Relaxed structures from a DFT study of gaseous Rh(SiH3); name: (silyl)rhodium

They can include metastable forms and fragments. An ion may have rearranged or come apart. Learned potentials proposed many of the starting structures.

The neutral form of Rh(SiH3) (3 H, 1 Rh and 1 Si atoms, triplet), relaxed in ωB97X-D3(BJ):
5
pbc="F F F"
Rh -0.886 0.671 -1.89
Si 0.046 -0.038 0.101
H 0.472 1.103 0.967
H -0.895 -0.856 0.924
H 1.263 -0.881 -0.102

The cation of Rh(SiH3) (3 H, 1 Rh and 1 Si atoms, charge +1, doublet), relaxed in ωB97X-D3(BJ):
5
pbc="F F F"
Rh -0.855 -1.379 0.786
Si 0.021 0.466 0.081
H 0.112 -1.404 -0.473
H -0.601 1.332 -0.94
H 1.324 0.984 0.545

The anion of Rh(SiH3) (3 H, 1 Rh and 1 Si atoms, charge -1, doublet), relaxed in ωB97X-D3(BJ):
5
pbc="F F F"
Rh -0.855 -1.729 1.089
Si 0.007 0.016 -0.008
H 0.79 1.048 0.789
H 1.008 -0.269 -1.117
H -0.949 0.934 -0.753
